Relaxed surfaces of Ti5Pt3 (P63/mcm)

Miller indices refer to the conventional cell with roughly a = 7.7 Å, c = 4.9 Å. A slab's termination, or an adsorbate's site, needn't be the most stable one. Unless it was free, the lattice is the bulk crystal's, which may come from another functional.

A (0001) slab (18 Pt and 30 Ti atoms), relaxed in PBEsol with the first 16 atoms held:
48
Lattice="7.7474 0 0 -3.8737 6.7095 0 0 0 28.2167" pbc="T T F"
Ti 3.874 2.236 12.265
Ti 0 4.473 12.265
Pt 3.091 0 13.494
Ti 5.873 0 13.494
Ti 0.937 1.624 13.494
Pt -1.546 2.677 13.494
Pt 2.328 4.033 13.494
Ti -2.936 5.086 13.494
Ti 3.874 2.236 14.723
Ti 0 4.473 14.723
Ti 1.875 0 15.952
Pt 4.656 0 15.952
Ti -0.937 1.624 15.952
Pt 1.546 2.677 15.952
Pt -2.328 4.033 15.952
Ti 2.936 5.086 15.952
Ti 3.874 2.236 7.37
Ti 0 4.473 7.37
Pt 3.073 0 8.535
Pt -1.536 2.661 8.535
Pt 2.337 4.048 8.535
Ti 5.815 0 8.719
Ti 0.966 1.674 8.719
Ti -2.907 5.036 8.719
Ti 3.874 2.236 9.761
Ti 0 4.473 9.761
Pt 4.672 0 11.046
Pt 1.538 2.664 11.046
Pt -2.336 4.046 11.046
Ti 1.884 0 11.064
Ti -0.942 1.631 11.064
Ti 2.932 5.078 11.064
Ti 3.874 2.236 17.219
Ti 0 4.473 17.219
Pt 3.063 0 18.41
Ti 5.841 0 18.371
Ti 0.953 1.651 18.371
Pt -1.532 2.653 18.41
Pt 2.342 4.057 18.41
Ti -2.921 5.059 18.371
Ti 3.874 2.236 19.876
Ti 0 4.473 19.876
Pt 4.831 0 20.733
Pt 1.458 2.526 20.733
Pt -2.415 4.184 20.733
Ti 1.955 0 20.754
Ti -0.977 1.693 20.754
Ti 2.896 5.017 20.754

A (0001) slab (36 Pt and 60 Ti atoms), relaxed in PBEsol:
96
Lattice="7.7474 0 0 0 13.4189 0 0 0 29.4455" pbc="T T F"
Ti 3.867 2.307 7.36
Ti 7.74 4.402 7.36
Pt 6.184 2.689 8.521
Pt 2.31 4.02 8.521
Pt 2.991 0.09 8.663
Ti 5.831 0.091 8.714
Ti 0.935 1.675 8.736
Ti 4.809 5.034 8.736
Ti 1.957 6.619 8.714
Pt 6.865 6.619 8.663
Ti 4.863 8.315 8.686
Pt 2.42 9.197 8.727
Pt 6.294 10.932 8.727
Ti 0.99 11.814 8.686
Ti 7.728 8.937 9.505
Ti 3.854 11.191 9.505
Ti 3.884 2.251 9.771
Ti 0.01 4.458 9.771
Pt 0.802 6.746 11.029
Pt 5.4 9.365 11.005
Pt 1.526 10.763 11.005
Pt 4.676 13.382 11.029
Ti 6.802 1.627 11.1
Pt 1.545 2.667 11.054
Pt 5.419 4.042 11.054
Ti 2.928 5.082 11.1
Ti 5.76 6.724 11.088
Ti 2.926 8.355 11.077
Ti 6.8 11.773 11.077
Ti 1.887 13.405 11.088
Ti 3.888 2.219 12.247
Ti 0.014 4.491 12.247
Ti 7.729 8.965 12.191
Ti 3.855 11.164 12.191
Ti 0.953 1.646 13.52
Pt 6.209 2.68 13.509
Pt 2.335 4.03 13.509
Ti 4.827 5.063 13.52
Ti 1.983 6.712 13.511
Pt 6.971 6.717 13.491
Ti 4.814 8.343 13.506
Pt 2.312 9.395 13.477
Pt 6.186 10.733 13.477
Ti 0.94 11.786 13.506
Pt 3.098 13.412 13.491
Ti 5.856 13.416 13.511
Ti 3.876 2.234 14.745
Ti 0.003 4.475 14.745
Ti 7.745 8.944 14.701
Ti 3.871 11.184 14.701
Ti 1.891 0.003 15.934
Ti 6.807 1.633 15.94
Ti 2.934 5.076 15.94
Ti 5.765 6.707 15.934
Ti 2.92 8.356 15.926
Pt 5.412 9.389 15.937
Pt 1.538 10.739 15.937
Ti 6.794 11.772 15.926
Pt 4.65 0.007 15.955
Pt 1.562 2.686 15.969
Pt 5.435 4.023 15.969
Pt 0.776 6.702 15.955
Ti 7.733 8.928 17.199
Ti 3.86 11.2 17.199
Ti 3.892 2.255 17.255
Ti 0.018 4.454 17.255
Ti 4.819 8.336 18.346
Ti 0.946 11.792 18.346
Pt 3.072 0.036 18.417
Ti 5.861 0.014 18.357
Ti 0.947 1.645 18.368
Pt 6.221 2.656 18.441
Pt 2.347 4.054 18.441
Ti 4.821 5.064 18.368
Ti 1.987 6.695 18.357
Pt 6.946 6.673 18.417
Pt 2.328 9.377 18.392
Pt 6.202 10.752 18.392
Ti 7.737 8.961 19.675
Ti 3.863 11.168 19.675
Ti 3.893 2.228 19.94
Ti 0.019 4.482 19.94
Pt 1.453 2.487 20.718
Pt 5.327 4.222 20.718
Ti 5.79 6.8 20.731
Ti 2.939 8.385 20.709
Ti 6.812 11.744 20.709
Ti 1.917 13.328 20.731
Ti 6.758 1.605 20.759
Ti 2.884 5.104 20.759
Pt 0.882 6.8 20.782
Pt 4.756 13.329 20.782
Pt 5.437 9.399 20.925
Pt 1.563 10.729 20.925
Ti 0.007 9.017 22.086
Ti 3.881 11.111 22.086

A (10-10) slab (12 Pt and 20 Ti atoms), relaxed in PBEsol with the first 12 atoms held:
32
Lattice="4.9152 0 0 0 7.7474 0 0 0 26.4954" pbc="T T F"
Pt 1.229 2.328 11.383
Pt 3.686 5.419 11.383
Ti 0 0 11.823
Ti 2.458 0 11.823
Ti 3.686 2.936 12.436
Ti 1.229 4.811 12.436
Pt 3.686 0.783 14.059
Ti 1.229 1.999 14.059
Ti 3.686 5.748 14.059
Pt 1.229 6.965 14.059
Ti 3.686 2.936 15.683
Ti 1.229 4.811 15.683
Pt 1.229 3.05 7.408
Pt 3.686 4.698 7.408
Ti 3.686 1.933 7.487
Ti 1.229 5.814 7.487
Ti 1.229 0.965 8.99
Ti 3.686 6.783 8.99
Ti 0 3.874 9.591
Ti 2.458 3.874 9.591
Pt 3.686 1.544 10
Pt 1.229 6.203 10
Ti 0 0 16.279
Ti 2.458 0 16.279
Pt 1.229 2.351 16.699
Pt 3.686 5.396 16.699
Pt 3.686 1.532 18.194
Pt 1.229 6.216 18.194
Ti 0 3.874 18.538
Ti 2.458 3.874 18.538
Ti 1.229 0.985 18.913
Ti 3.686 6.762 18.913

A (10-12) slab (30 Pt and 50 Ti atoms), relaxed in PBEsol:
80
Lattice="7.7474 0 0 0 14.2908 0 0 0 25.772" pbc="T T F"
Pt 6.372 1.927 7.622
Pt 5.249 9.072 7.622
Ti 7.739 4.168 7.831
Ti 3.882 11.314 7.831
Ti 0.928 0.928 8.04
Ti 2.945 8.073 8.04
Pt 0.807 6.683 8.377
Ti 5.798 6.688 8.409
Pt 3.066 13.829 8.377
Ti 5.823 13.834 8.409
Ti 3.896 2.051 8.475
Ti 7.725 9.197 8.475
Ti 2.921 5.183 8.966
Ti 0.952 12.328 8.966
Pt 5.381 4.245 9.119
Pt 6.24 11.39 9.119
Pt 1.587 2.94 9.508
Pt 2.287 10.085 9.508
Ti 6.809 2.002 10.083
Ti 4.812 9.148 10.083
Ti 7.733 4.999 10.168
Ti 3.888 12.144 10.168
Pt 4.696 0.44 10.566
Pt 6.926 7.586 10.566
Ti 1.901 0.433 10.652
Ti 1.972 7.578 10.652
Ti 3.858 2.933 10.907
Ti 0.016 10.078 10.907
Ti 4.807 6.042 11.179
Ti 6.814 13.188 11.179
Pt 2.328 5.045 11.5
Pt 1.545 12.191 11.5
Pt 6.192 3.781 11.96
Pt 5.43 10.927 11.96
Ti 0.962 2.815 12.328
Ti 2.911 9.961 12.328
Ti 7.735 5.901 12.485
Ti 3.886 13.047 12.485
Pt 3.106 1.268 12.886
Ti 5.859 1.268 12.886
Pt 0.767 8.413 12.886
Ti 5.762 8.413 12.886
Ti 3.886 3.78 13.287
Ti 7.735 10.925 13.287
Ti 2.911 6.866 13.444
Ti 0.962 14.011 13.444
Pt 5.43 5.9 13.812
Pt 6.192 13.045 13.812
Pt 1.545 4.636 14.272
Pt 2.328 11.781 14.272
Ti 6.814 3.639 14.593
Ti 4.807 10.784 14.593
Ti 0.016 6.749 14.865
Ti 3.858 13.894 14.865
Ti 1.901 2.103 15.12
Ti 1.972 9.249 15.12
Pt 4.696 2.095 15.206
Pt 6.926 9.241 15.206
Ti 3.888 4.683 15.604
Ti 7.733 11.828 15.604
Ti 6.809 0.533 15.689
Ti 4.812 7.679 15.689
Pt 2.287 6.741 16.264
Pt 1.587 13.887 16.264
Pt 6.24 5.436 16.653
Pt 5.381 12.582 16.653
Ti 0.952 4.498 16.806
Ti 2.921 11.644 16.806
Ti 3.896 0.485 17.297
Ti 7.725 7.63 17.297
Pt 3.066 2.998 17.395
Ti 5.823 2.993 17.363
Pt 0.807 10.143 17.395
Ti 5.798 10.138 17.363
Ti 0.928 1.608 17.732
Ti 2.945 8.753 17.732
Ti 3.882 5.513 17.941
Ti 7.739 12.658 17.941
Pt 6.372 0.609 18.15
Pt 5.249 7.754 18.15

A (11-22) slab (30 Pt and 50 Ti atoms), relaxed in PBEsol:
80
Lattice="9.175 0 0 0 13.4189 0 0 0 24.2374" pbc="T T F"
Pt 0.564 0 7.658
Ti 4.996 1.665 7.72
Ti 4.996 11.754 7.72
Ti 1.84 2.35 7.843
Ti 1.84 11.069 7.843
Pt 9.053 4.1 7.878
Ti 6.423 4.571 7.852
Ti 6.423 8.848 7.852
Pt 9.053 9.319 7.878
Ti 8.984 6.709 8.055
Pt 3.926 4.078 8.26
Ti 3.919 6.709 8.286
Pt 3.926 9.341 8.26
Pt 3.259 0 8.453
Ti 8.005 1.608 8.604
Ti 8.005 11.811 8.604
Pt 6.525 6.709 9.29
Ti 1.81 5.062 9.534
Ti 1.81 8.357 9.534
Pt 5.908 2.697 9.791
Pt 5.908 10.722 9.791
Ti 3.253 2.213 10.004
Ti 7.814 4.494 10.022
Ti 7.814 8.925 10.022
Ti 3.253 11.205 10.004
Ti 0.976 0 10.119
Ti 5.65 0 10.089
Pt 0.645 2.621 10.254
Pt 0.645 10.798 10.254
Ti 4.751 5.109 10.613
Ti 4.751 8.31 10.613
Pt 9.15 6.709 10.675
Pt 3.282 0 11.508
Ti 7.712 1.663 11.607
Ti 7.712 11.755 11.607
Pt 2.618 4.034 11.885
Pt 2.618 9.385 11.885
Ti 4.588 2.273 12.119
Ti 0 4.444 12.119
Ti 2.306 6.709 12.061
Ti 0 8.975 12.119
Ti 4.588 11.146 12.119
Ti 6.869 6.709 12.177
Pt 6.557 4.034 12.352
Pt 6.557 9.385 12.352
Ti 1.463 1.663 12.631
Ti 1.463 11.755 12.631
Pt 5.893 0 12.729
Ti 4.424 5.109 13.624
Pt 0.025 6.709 13.562
Ti 4.424 8.31 13.624
Pt 8.53 2.621 13.983
Pt 8.53 10.798 13.983
Ti 3.525 0 14.149
Ti 8.199 0 14.118
Ti 5.922 2.213 14.233
Ti 1.361 4.494 14.215
Ti 1.361 8.925 14.215
Ti 5.922 11.205 14.233
Pt 3.267 2.697 14.447
Pt 3.267 10.722 14.447
Ti 7.365 5.062 14.704
Ti 7.365 8.357 14.704
Pt 2.65 6.709 14.948
Ti 1.17 1.608 15.633
Ti 1.17 11.811 15.633
Pt 5.916 0 15.784
Pt 5.249 4.078 15.977
Ti 5.256 6.709 15.951
Pt 5.249 9.341 15.977
Ti 0.191 6.709 16.182
Ti 7.335 2.35 16.394
Pt 0.122 4.1 16.36
Ti 2.752 4.571 16.385
Ti 2.752 8.848 16.385
Pt 0.122 9.319 16.36
Ti 7.335 11.069 16.394
Ti 4.179 1.665 16.518
Ti 4.179 11.754 16.518
Pt 8.611 0 16.579

A (11-20) slab (18 Pt and 30 Ti atoms), relaxed in PBEsol:
48
Lattice="4.9152 0 0 0 13.4189 0 0 0 26.3211" pbc="T T F"
Ti 2.108 1.686 7.878
Ti 2.108 11.733 7.878
Pt 0.387 0 8.53
Ti 3.827 4.844 8.476
Ti 3.827 8.575 8.476
Pt 1.351 3.962 8.79
Pt 1.351 9.457 8.79
Ti 1.367 6.709 9.239
Pt 3.847 2.516 9.544
Pt 3.847 10.903 9.544
Ti 3.154 0 9.849
Pt 3.807 6.709 10.214
Ti 1.131 1.559 10.504
Ti 1.131 11.86 10.504
Ti 0.139 4.416 11.15
Ti 2.598 4.367 11.12
Ti 0.139 9.002 11.15
Ti 2.598 9.052 11.12
Pt 1.375 6.709 11.866
Ti 3.746 1.596 12.3
Ti 3.746 11.823 12.3
Pt 1.353 2.7 12.842
Pt 1.353 10.719 12.842
Ti 3.782 6.709 13.039
Ti 1.324 0 13.282
Pt 3.81 4.009 13.479
Pt 3.81 9.41 13.479
Ti 1.288 5.114 14.021
Ti 1.288 8.305 14.021
Pt 3.833 0 14.455
Ti 0.14 2.342 15.201
Ti 2.597 2.293 15.172
Ti 0.14 11.077 15.201
Ti 2.597 11.126 15.172
Ti 3.588 5.151 15.817
Ti 3.588 8.268 15.817
Pt 1.35 0 16.107
Ti 0.696 6.709 16.472
Pt 1.39 4.193 16.778
Pt 1.39 9.226 16.778
Ti 3.824 0 17.082
Pt 3.809 2.747 17.531
Pt 3.809 10.672 17.531
Ti 1.369 1.866 17.845
Pt 2.844 6.709 17.791
Ti 1.369 11.553 17.845
Ti 4.565 5.023 18.443
Ti 4.565 8.396 18.443

A (10-11) slab (36 Pt and 60 Ti atoms), relaxed in PBEsol:
96
Lattice="7.7474 0 0 0 16.6344 0 0 0 26.5952" pbc="T T F"
Pt 3.088 15.799 7.546
Ti 0.109 4.762 7.731
Ti 3.85 13.25 7.708
Ti 5.808 15.895 7.728
Pt 1.528 2.72 8.003
Pt 5.284 11.114 8.034
Ti 4.654 6.355 8.539
Ti 0.993 14.618 8.486
Ti 3.022 10.134 8.719
Ti 7.007 1.882 8.762
Ti 3.979 3.218 8.774
Ti 0.001 11.512 8.832
Pt 6.253 13.709 8.815
Pt 2.357 5.376 8.917
Pt 4.71 0.84 9.322
Ti 1.949 0.679 9.406
Ti 0.037 6.629 9.447
Pt 0.77 9.128 9.429
Ti 5.684 9.053 9.458
Pt 6.183 4.419 9.553
Pt 2.302 12.571 9.629
Ti 3.911 14.768 9.662
Ti 2.876 7.736 10.325
Ti 0.948 3.548 10.4
Ti 4.809 11.863 10.409
Ti 6.822 16.034 10.37
Ti 3.86 4.656 10.939
Pt 5.426 6.84 10.895
Ti 0.009 12.996 10.947
Pt 1.567 15.153 10.935
Pt 3.074 2.183 11.261
Ti 5.873 2.237 11.335
Pt 6.91 10.519 11.315
Ti 1.976 10.518 11.397
Ti 7.699 7.933 11.612
Ti 3.894 16.285 11.62
Pt 1.498 5.801 11.698
Pt 5.425 14.102 11.758
Ti 0.951 0.839 12.287
Ti 6.785 4.989 12.306
Ti 4.781 9.163 12.321
Ti 2.935 13.272 12.363
Pt 6.221 0.04 12.906
Pt 2.291 8.342 12.901
Ti 3.825 6.151 12.955
Ti 7.747 14.434 12.993
Ti 1.874 3.641 13.278
Pt 4.644 3.65 13.28
Pt 0.77 11.929 13.315
Ti 5.748 11.938 13.317
Ti 3.873 1.145 13.602
Ti 7.699 9.428 13.64
Pt 6.164 7.237 13.694
Pt 2.347 15.539 13.689
Ti 6.809 2.307 14.232
Ti 0.907 6.416 14.275
Ti 2.911 10.59 14.289
Ti 4.825 14.74 14.308
Pt 1.552 1.477 14.837
Pt 5.372 9.778 14.897
Ti 3.825 7.646 14.983
Ti 0.02 15.929 14.976
Ti 5.85 5.061 15.198
Pt 3.037 5.06 15.28
Ti 1.999 13.342 15.26
Pt 6.947 13.396 15.334
Ti 3.883 2.583 15.648
Pt 5.441 0.426 15.66
Pt 1.552 8.739 15.7
Ti 7.734 10.923 15.656
Ti 0.935 3.716 16.187
Ti 4.821 12.031 16.196
Ti 2.948 16.179 16.226
Ti 6.75 7.842 16.27
Ti 0.037 0.811 16.933
Pt 6.176 3.007 16.966
Pt 2.31 11.16 17.042
Ti 1.811 6.526 17.137
Ti 3.911 8.95 17.148
Pt 4.644 6.451 17.166
Ti 5.823 14.9 17.189
Pt 0.836 14.739 17.273
Pt 6.231 10.203 17.678
Pt 2.379 1.869 17.781
Ti 3.875 4.066 17.764
Ti 0.105 12.361 17.821
Ti 3.134 13.697 17.833
Ti 6.896 5.445 17.876
Ti 4.866 0.961 18.109
Ti 0.78 9.224 18.056
Pt 1.41 4.464 18.561
Pt 5.402 12.859 18.593
Ti 7.724 2.329 18.887
Ti 3.983 10.817 18.864
Ti 1.934 16.318 18.867
Pt 6.962 16.414 19.049
